Relaxed structures: Au2AgZn

In Au2AgZn, every Au atom was replaced by Cu, Pd or Pt. Each began in the structure of Au2AgZn, and the atoms and the lattice relaxed within its symmetry.

Au2AgZn (P4/mmm), relaxed in rMS-RPBEl (VASP):
{"group": "P4/mmm", "cell": {"a": 3.002, "c": 7.26}, "sites": [["Ag", "1a", 0, 0, 0], ["Au", "2h", 0.5, 0.5, 0.2719], ["Zn", "1b", 0, 0, 0.5]]}

Au2AgZn (P4/mmm), relaxed in r2SCAN+D3(BJ)-ATM (our DFT code):
{"group": "P4/mmm", "cell": {"a": 3.012, "c": 7.205}, "sites": [["Ag", "1a", 0, 0, 0], ["Au", "2h", 0.5, 0.5, 0.273], ["Zn", "1b", 0, 0, 0.5]]}

Au2AgZn (P4/mmm), relaxed in BLYP (SIESTA):
{"group": "P4/mmm", "cell": {"a": 3.134, "c": 7.414}, "sites": [["Ag", "1a", 0, 0, 0], ["Au", "2h", 0.5, 0.5, 0.2751], ["Zn", "1b", 0, 0, 0.5]]}

Cu2AgZn (P4/mmm), unstable to distortion according to a learned potential, relaxed in PBEsol (our DFT code):
{"group": "P4/mmm", "cell": {"a": 2.802, "c": 6.719}, "sites": [["Ag", "1a", 0, 0, 0], ["Cu", "2h", 0.5, 0.5, 0.2706], ["Zn", "1b", 0, 0, 0.5]]}

Cu2AgZn (P4/mmm), unstable to distortion according to a learned potential, relaxed in AM05 (VASP):
{"group": "P4/mmm", "cell": {"a": 2.803, "c": 6.722}, "sites": [["Ag", "1a", 0, 0, 0], ["Cu", "2h", 0.5, 0.5, 0.2698], ["Zn", "1b", 0, 0, 0.5]]}

Cu2AgZn (P4/mmm), unstable to distortion according to a learned potential, relaxed in rMS-RPBEl (VASP):
{"group": "P4/mmm", "cell": {"a": 2.833, "c": 6.731}, "sites": [["Ag", "1a", 0, 0, 0], ["Cu", "2h", 0.5, 0.5, 0.2703], ["Zn", "1b", 0, 0, 0.5]]}

Cu2AgZn (P4/mmm), unstable to distortion according to a learned potential, relaxed in r2SCAN+D3(BJ)-ATM (our DFT code):
{"group": "P4/mmm", "cell": {"a": 2.822, "c": 6.672}, "sites": [["Ag", "1a", 0, 0, 0], ["Cu", "2h", 0.5, 0.5, 0.2724], ["Zn", "1b", 0, 0, 0.5]]}

Cu2AgZn (P4/mmm), unstable to distortion according to a learned potential, relaxed in HSE06 (our DFT code) (doubtful: it relaxed to a cell whose proportions differ from the given one's by over 8%):
{"group": "P4/mmm", "cell": {"a": 2.955, "c": 6.411}, "sites": [["Ag", "1a", 0, 0, 0], ["Cu", "2h", 0.5, 0.5, 0.2723], ["Zn", "1b", 0, 0, 0.5]]}

Cu2AgZn (P4/mmm), unstable to distortion according to a learned potential, relaxed in BLYP (SIESTA):
{"group": "P4/mmm", "cell": {"a": 2.971, "c": 6.635}, "sites": [["Ag", "1a", 0, 0, 0], ["Cu", "2h", 0.5, 0.5, 0.2762], ["Zn", "1b", 0, 0, 0.5]]}

Pd2AgZn (P4/mmm), relaxed in AM05 (VASP):
{"group": "P4/mmm", "cell": {"a": 2.925, "c": 6.83}, "sites": [["Ag", "1a", 0, 0, 0], ["Pd", "2h", 0.5, 0.5, 0.275], ["Zn", "1b", 0, 0, 0.5]]}

Pd2AgZn (P4/mmm), relaxed in r2SCAN+D3(BJ)-ATM (our DFT code):
{"group": "P4/mmm", "cell": {"a": 2.942, "c": 6.861}, "sites": [["Ag", "1a", 0, 0, 0], ["Pd", "2h", 0.5, 0.5, 0.2774], ["Zn", "1b", 0, 0, 0.5]]}

Pd2AgZn (P4/mmm), relaxed in BLYP (SIESTA):
{"group": "P4/mmm", "cell": {"a": 3.039, "c": 7.134}, "sites": [["Ag", "1a", 0, 0, 0], ["Pd", "2h", 0.5, 0.5, 0.2799], ["Zn", "1b", 0, 0, 0.5]]}

Pt2AgZn (P4/mmm), relaxed in r2SCAN (our DFT code):
{"group": "P4/mmm", "cell": {"a": 2.835, "c": 7.543}, "sites": [["Ag", "1a", 0, 0, 0], ["Pt", "2h", 0.5, 0.5, 0.2739], ["Zn", "1b", 0, 0, 0.5]]}

Pt2AgZn (P4/mmm), relaxed in PBEsol (our DFT code):
{"group": "P4/mmm", "cell": {"a": 2.824, "c": 7.439}, "sites": [["Ag", "1a", 0, 0, 0], ["Pt", "2h", 0.5, 0.5, 0.2719], ["Zn", "1b", 0, 0, 0.5]]}

Pt2AgZn (P4/mmm), relaxed in AM05 (VASP):
{"group": "P4/mmm", "cell": {"a": 2.818, "c": 7.443}, "sites": [["Ag", "1a", 0, 0, 0], ["Pt", "2h", 0.5, 0.5, 0.2713], ["Zn", "1b", 0, 0, 0.5]]}

Pt2AgZn (P4/mmm), relaxed in rMS-RPBEl (VASP):
{"group": "P4/mmm", "cell": {"a": 2.818, "c": 7.572}, "sites": [["Ag", "1a", 0, 0, 0], ["Pt", "2h", 0.5, 0.5, 0.2715], ["Zn", "1b", 0, 0, 0.5]]}

Pt2AgZn (P4/mmm), relaxed in r2SCAN+D3(BJ)-ATM (our DFT code):
{"group": "P4/mmm", "cell": {"a": 2.83, "c": 7.513}, "sites": [["Ag", "1a", 0, 0, 0], ["Pt", "2h", 0.5, 0.5, 0.2737], ["Zn", "1b", 0, 0, 0.5]]}

Pt2AgZn (P4/mmm), relaxed in HSE06 (our DFT code):
{"group": "P4/mmm", "cell": {"a": 2.861, "c": 7.446}, "sites": [["Ag", "1a", 0, 0, 0], ["Pt", "2h", 0.5, 0.5, 0.2741], ["Zn", "1b", 0, 0, 0.5]]}

Pt2AgZn (P4/mmm), relaxed in BLYP (SIESTA):
{"group": "P4/mmm", "cell": {"a": 2.922, "c": 7.796}, "sites": [["Ag", "1a", 0, 0, 0], ["Pt", "2h", 0.5, 0.5, 0.276], ["Zn", "1b", 0, 0, 0.5]]}

Pd2AgZn (P4/mmm), held on the lattice of Au2AgZn, relaxed in r2SCAN (our DFT code):
{"group": "P4/mmm", "cell": {"a": 3.022, "c": 7.231}, "sites": [["Ag", "1a", 0, 0, 0], ["Pd", "2h", 0.5, 0.5, 0.283], ["Zn", "1b", 0, 0, 0.5]]}

Pd2AgZn (P4/mmm), held on the lattice of Au2AgZn, relaxed in PBEsol (our DFT code):
{"group": "P4/mmm", "cell": {"a": 2.993, "c": 7.169}, "sites": [["Ag", "1a", 0, 0, 0], ["Pd", "2h", 0.5, 0.5, 0.2792], ["Zn", "1b", 0, 0, 0.5]]}

Pd2AgZn (P4/mmm), held on the lattice of Au2AgZn, relaxed in AM05 (VASP):
{"group": "P4/mmm", "cell": {"a": 2.988, "c": 7.169}, "sites": [["Ag", "1a", 0, 0, 0], ["Pd", "2h", 0.5, 0.5, 0.2788], ["Zn", "1b", 0, 0, 0.5]]}

Pd2AgZn (P4/mmm), held on the lattice of Au2AgZn, relaxed in rMS-RPBEl (VASP):
{"group": "P4/mmm", "cell": {"a": 3.003, "c": 7.26}, "sites": [["Ag", "1a", 0, 0, 0], ["Pd", "2h", 0.5, 0.5, 0.2803], ["Zn", "1b", 0, 0, 0.5]]}

Pd2AgZn (P4/mmm), held on the lattice of Au2AgZn, relaxed in r2SCAN+D3(BJ)-ATM (our DFT code):
{"group": "P4/mmm", "cell": {"a": 3.012, "c": 7.205}, "sites": [["Ag", "1a", 0, 0, 0], ["Pd", "2h", 0.5, 0.5, 0.2824], ["Zn", "1b", 0, 0, 0.5]]}

Pd2AgZn (P4/mmm), held on the lattice of Au2AgZn, relaxed in HSE06 (our DFT code):
{"group": "P4/mmm", "cell": {"a": 3.013, "c": 7.367}, "sites": [["Ag", "1a", 0, 0, 0], ["Pd", "2h", 0.5, 0.5, 0.2837], ["Zn", "1b", 0, 0, 0.5]]}

Pd2AgZn (P4/mmm), held on the lattice of Au2AgZn, relaxed in BLYP (SIESTA):
{"group": "P4/mmm", "cell": {"a": 3.134, "c": 7.413}, "sites": [["Ag", "1a", 0, 0, 0], ["Pd", "2h", 0.5, 0.5, 0.2854], ["Zn", "1b", 0, 0, 0.5]]}
